Relaxed point defects in NiRuW2 (Pmmn)

Each is one defect in a periodic cell, named by the atoms that it adds and removes. Nearby atoms may have rearranged, and its site needn't be the most stable one. Unless it was free, the lattice is the bulk crystal's, which may come from another functional.

One Ni vacancy (Ni15Ru16W32), relaxed in r2SCAN:
63
Lattice="5.4018 -8.7584 0 -5.4018 -8.7584 0 -5.4018 0 -9.3905" pbc="T T T"
W -5.418 -9.863 -8.57
W -2.684 -9.863 -8.57
W -5.418 -5.464 -8.57
W -2.684 -5.464 -8.57
W -5.448 -14.257 -8.531
W -8.057 -9.829 -8.531
W -8.057 -5.498 -8.531
W -5.448 -1.071 -8.531
Ni -4.051 -12.032 -7.852
Ni -4.051 -7.664 -7.851
Ni -4.051 -3.295 -7.852
Ru -6.752 -12.043 -7.845
Ru -1.35 -12.043 -7.845
Ru -6.734 -7.664 -7.843
Ru -1.369 -7.664 -7.843
Ru -4.051 -14.221 -6.268
Ru -4.051 -1.106 -6.268
Ni -6.745 -9.86 -6.233
Ni -1.358 -9.86 -6.233
Ru -4.051 -9.847 -6.243
Ni -6.745 -5.467 -6.233
Ru -4.051 -5.48 -6.243
Ni -1.358 -5.467 -6.233
W -2.737 -16.422 -5.574
W 0.036 -7.664 -5.574
W -5.373 -12.044 -5.525
W -2.729 -12.044 -5.525
W 0.028 -12.042 -5.525
W -5.373 -7.664 -5.51
W -2.729 -7.664 -5.51
W -2.729 -3.284 -5.525
W -2.663 -14.245 -3.872
W -5.423 -9.861 -3.855
W -2.679 -9.861 -3.855
W -0.037 -9.841 -3.872
W -5.423 -5.466 -3.855
W -2.679 -5.466 -3.855
W -0.037 -5.486 -3.872
W -2.663 -1.083 -3.872
Ni -4.051 -12.04 -3.154
Ni 1.35 -12.046 -3.154
Ni -4.051 -7.664 -3.16
Ni 1.35 -7.664 -3.171
Ru -1.353 -16.422 -3.142
Ru -1.35 -12.043 -3.143
Ru -1.348 -7.664 -3.142
Ru -1.35 -3.284 -3.143
Ru 1.35 -9.862 -1.564
Ru 1.35 -5.465 -1.564
Ni -1.354 -14.228 -1.537
Ni -1.347 -9.857 -1.537
Ru -4.051 -9.829 -1.524
Ru -4.051 -5.498 -1.524
Ni -1.347 -5.47 -1.537
Ni -1.354 -1.099 -1.537
W -0.005 -16.422 -0.85
W 0.034 -12.061 -0.822
W 2.667 -12.061 -0.822
W -2.735 -12.025 -0.822
W -2.696 -7.664 -0.85
W 0.038 -7.664 -0.838
W 2.663 -7.664 -0.838
W 0.034 -3.266 -0.822
